Relaxed structures: Y3Si4

One point defect at a time was put into Y3Si4: Si vacancy (next to 2 Si); Y interstitial; Ne interstitial. The perfect cell has 28 atoms. Its lattice was held, and the atoms relaxed.

Y3Si4 (started in Cmcm), relaxed in r2SCAN:
{"group": "P2_1/m", "cell": {"a": 3.993, "b": 13.711, "c": 5.629, "beta": 110.77}, "sites": [["Si", "2a", 0, 0, 0], ["Si", "2e", 0.2559, 0.25, 0.5117], ["Si", "4f", 0.3938, 0.1069, 0.7874], ["Y", "2e", 0.0238, 0.75, 0.0475], ["Y", "4f", 0.3182, 0.5983, 0.6366]]}

A neutral Si vacancy (next to 2 Si) in Y3Si4 (Cmcm), 28-atom cell, relaxed in r2SCAN:
27
Lattice="-1.9964 5.2635 0 7.9854 0 0 -3.9927 0 -13.7109" pbc="T T T"
Si -3.96 0.004 -13.709
Si -0.032 0.017 -13.683
Y -3.991 3.307 -12.401
Y 0 3.35 -12.41
Si -1.992 1.073 -12.328
Si 1.991 1.113 -12.235
Y 4.022 0.246 -10.283
Y -0.04 0.313 -10.283
Si 1.989 2.603 -10.283
Si 1.991 1.113 -8.332
Si -1.992 1.073 -8.238
Y 3.994 3.307 -8.166
Y 0 3.35 -8.156
Si -0.032 0.017 -6.883
Si 4.025 0.004 -6.858
Y -1.998 1.929 -5.472
Y 1.999 1.902 -5.513
Si 0.016 4.151 -5.381
Si 3.983 4.154 -5.378
Si -0.001 2.714 -3.416
Si 3.992 2.714 -3.439
Y -1.994 5.022 -3.436
Y 1.999 5.022 -3.419
Si -0.01 4.154 -1.477
Si 4.009 4.151 -1.475
Y 1.994 1.929 -1.383
Y 5.992 1.902 -1.343

A neutral Si vacancy (next to 2 Si) in Y3Si4 (Cmcm), 28-atom cell, relaxed in PBEsol:
27
Lattice="-1.9676 5.2102 0 7.8705 0 0 -3.9353 0 -13.5346" pbc="T T T"
Si -0.02 0.004 -13.52
Si -5.884 5.209 -13.528
Si -1.963 1.032 -12.153
Y -3.938 3.238 -12.233
Y 0 3.261 -12.233
Si 1.966 1.045 -12.096
Y -0.031 0.22 -10.151
Y 3.962 0.192 -10.151
Si 1.959 2.532 -10.151
Si 1.966 1.045 -8.206
Si -1.963 1.032 -8.149
Y 3.933 3.238 -8.068
Y 0 3.261 -8.069
Si -0.02 0.004 -6.782
Si 1.986 5.209 -6.774
Y 1.971 1.934 -5.437
Y -1.97 1.955 -5.413
Si 0.015 4.166 -5.339
Si 3.925 4.162 -5.324
Si 0 2.721 -3.378
Si 3.935 2.721 -3.389
Y -1.965 5.021 -3.392
Y 1.97 5.021 -3.375
Y 1.965 1.955 -1.355
Si -0.01 4.162 -1.443
Si 3.95 4.166 -1.428
Y 5.906 1.934 -1.33

A neutral Y interstitial in Y3Si4 (Cmcm), 28-atom cell, relaxed in r2SCAN:
29
Lattice="-1.9964 5.2635 0 7.9854 0 0 -3.9927 0 -13.7109" pbc="T T T"
Si 3.751 0.987 -12.858
Y 0.955 1.614 -12.642
Y -4.059 3.838 -12.297
Si -1.999 1.54 -11.983
Y -0.267 4.014 -12.046
Si 1.82 2.933 -10.223
Y 3.829 0.67 -10.09
Si -2.244 2.997 -10.097
Y -0.234 0.639 -9.859
Si -2.216 1.497 -8.207
Si 1.866 1.505 -8.249
Y -0.104 3.715 -8.116
Y 3.757 3.698 -8.07
Si 3.834 0.538 -7.107
Si -2.106 4.984 -6.412
Y 1.881 1.839 -5.448
Y -2.045 1.855 -5.447
Si -0.065 4.079 -5.341
Si 3.906 4.083 -5.304
Y 1.938 4.866 -3.505
Si -0.004 2.544 -3.424
Si 3.943 2.523 -3.441
Y -2.052 4.825 -3.441
Y 6.124 1.611 -1.562
Si 0.01 4.016 -1.582
Si 3.902 3.843 -1.517
Y 1.917 1.738 -1.232
Si 5.943 4.448 -0.557
Si 1.959 4.814 -0.543

A neutral Y interstitial in Y3Si4 (Cmcm), 28-atom cell, relaxed in PBEsol:
29
Lattice="-1.9676 5.2102 0 7.8705 0 0 -3.9353 0 -13.5346" pbc="T T T"
Si 3.679 0.994 -12.655
Y 0.941 1.621 -12.479
Y -4.013 3.772 -12.122
Y -0.265 3.972 -11.906
Si -1.961 1.485 -11.85
Si 1.798 2.815 -10.066
Si -2.185 2.877 -9.958
Y 3.793 0.566 -9.907
Y -0.219 0.542 -9.772
Si 1.84 1.348 -8.101
Si -2.159 1.357 -8.042
Y -0.116 3.556 -8.014
Y 3.739 3.551 -7.996
Si 3.815 0.156 -6.695
Si -0.111 0.03 -6.595
Y -2.039 1.923 -5.354
Y 1.886 1.915 -5.385
Si 3.854 4.146 -5.298
Si -0.077 4.153 -5.316
Y 1.907 4.9 -3.458
Si 0.006 2.577 -3.419
Si 3.86 2.572 -3.412
Y -2.03 4.858 -3.437
Si 0.001 4.005 -1.579
Y 6.03 1.652 -1.55
Si 3.823 3.868 -1.506
Y 1.874 1.751 -1.22
Si 5.845 4.443 -0.555
Si 1.9 4.804 -0.502

A neutral Ne interstitial in Y3Si4 (Cmcm), 28-atom cell, relaxed in r2SCAN:
29
Lattice="-1.9964 5.2635 0 7.9854 0 0 -3.9927 0 -13.7109" pbc="T T T"
Y 0 3.27 -12.516
Y -3.996 3.369 -12.383
Si -2.017 1.128 -12.284
Si 2.018 1.115 -12.311
Y -0.102 0.346 -10.283
Y 4.109 0.285 -10.283
Si 2.084 2.477 -10.283
Si -2.077 2.567 -10.283
Ne 0.015 4.346 -10.283
Si -2.017 1.128 -8.283
Si 2.018 1.115 -8.255
Y 3.99 3.369 -8.184
Y 0 3.27 -8.05
Si 1.99 5.248 -6.828
Si -1.99 5.252 -6.814
Y -2.007 1.915 -5.482
Y 2.003 1.931 -5.474
Si -0.011 4.152 -5.354
Si 3.997 4.155 -5.38
Si -0.002 2.693 -3.418
Si 3.99 2.693 -3.438
Y -2 5.023 -3.419
Y 1.993 5.023 -3.437
Si 0.005 4.155 -1.476
Si 3.982 4.152 -1.501
Y 1.985 1.915 -1.374
Y 5.996 1.931 -1.381
Si 5.983 5.248 -0.027
Si 2.003 5.252 -0.041

A neutral Ne interstitial in Y3Si4 (Cmcm), 28-atom cell, relaxed in PBEsol:
29
Lattice="-1.9676 5.2102 0 7.8705 0 0 -3.9353 0 -13.5346" pbc="T T T"
Y 0.001 3.175 -12.357
Si 1.995 1.038 -12.172
Si -1.994 1.062 -12.151
Y -3.939 3.282 -12.22
Y 4.058 0.225 -10.151
Y -0.111 0.289 -10.151
Si 2.054 2.407 -10.151
Si -2.05 2.503 -10.151
Ne 0.011 4.245 -10.151
Si -1.994 1.062 -8.151
Si 1.995 1.038 -8.13
Y 3.931 3.282 -8.082
Y 0.001 3.175 -7.945
Si 0.005 0.002 -6.737
Si 1.964 5.187 -6.722
Y -1.981 1.954 -5.405
Y 1.977 1.971 -5.402
Si -0.012 4.175 -5.304
Si 3.943 4.175 -5.327
Si -0.002 2.714 -3.378
Si 3.933 2.714 -3.389
Y -1.97 5.033 -3.375
Y 1.965 5.033 -3.392
Si 3.923 4.175 -1.463
Y 1.955 1.954 -1.362
Y 5.912 1.971 -1.365
Si 0.008 4.175 -1.441
Si 3.941 0.002 -0.03
Si -1.972 5.187 -0.045
